Relaxed structures from a DFT study of gaseous Zn(NEtMe); name: (ethylmethylamido)zinc

They can include metastable forms and fragments. An ion may have rearranged or come apart. Learned potentials proposed many of the starting structures.

The neutral form of Zn(NEtMe) (3 C, 8 H, 1 N and 1 Zn atoms, doublet), relaxed in ωB97X-D3(BJ):
13
pbc="F F F"
Zn 1.468 0.706 1.651
C -0.689 -1.357 1.052
C -0.48 -0.471 -0.168
N 0.493 0.569 0.074
C 0.718 1.427 -1.066
H 0.251 -1.863 1.338
H -1.041 -0.764 1.914
H -1.438 -2.14 0.858
H -1.455 -0.024 -0.46
H -0.171 -1.105 -1.028
H 1.464 2.205 -0.833
H -0.209 1.948 -1.383
H 1.092 0.867 -1.949

The cation of Zn(NEtMe) (3 C, 8 H, 1 N and 1 Zn atoms, charge +1, triplet), relaxed in ωB97X-D3(BJ):
13
pbc="F F F"
Zn -1.365 2.045 -0.044
C -1.518 -1.046 0.136
C -0.036 -0.709 0.126
N 0.215 0.706 -0.029
C 1.588 1.109 -0.2
H -2.001 -0.764 -0.814
H -2.037 -0.554 0.976
H -1.663 -2.129 0.263
H 0.459 -1.023 1.068
H 0.505 -1.241 -0.68
H 1.889 0.89 -1.243
H 2.254 0.531 0.463
H 1.712 2.185 -0.023

The anion of Zn(NEtMe) (3 C, 8 H, 1 N and 1 Zn atoms, charge -1, singlet), relaxed in ωB97X-D3(BJ):
13
pbc="F F F"
Zn 1.626 0.86 1.793
C -0.723 -1.378 1.011
C -0.481 -0.451 -0.178
N 0.518 0.535 0.094
C 0.72 1.39 -1.037
H 0.207 -1.903 1.287
H -1.046 -0.8 1.893
H -1.497 -2.133 0.785
H -1.463 0.015 -0.463
H -0.214 -1.084 -1.066
H 1.497 2.15 -0.817
H -0.2 1.952 -1.344
H 1.056 0.845 -1.957
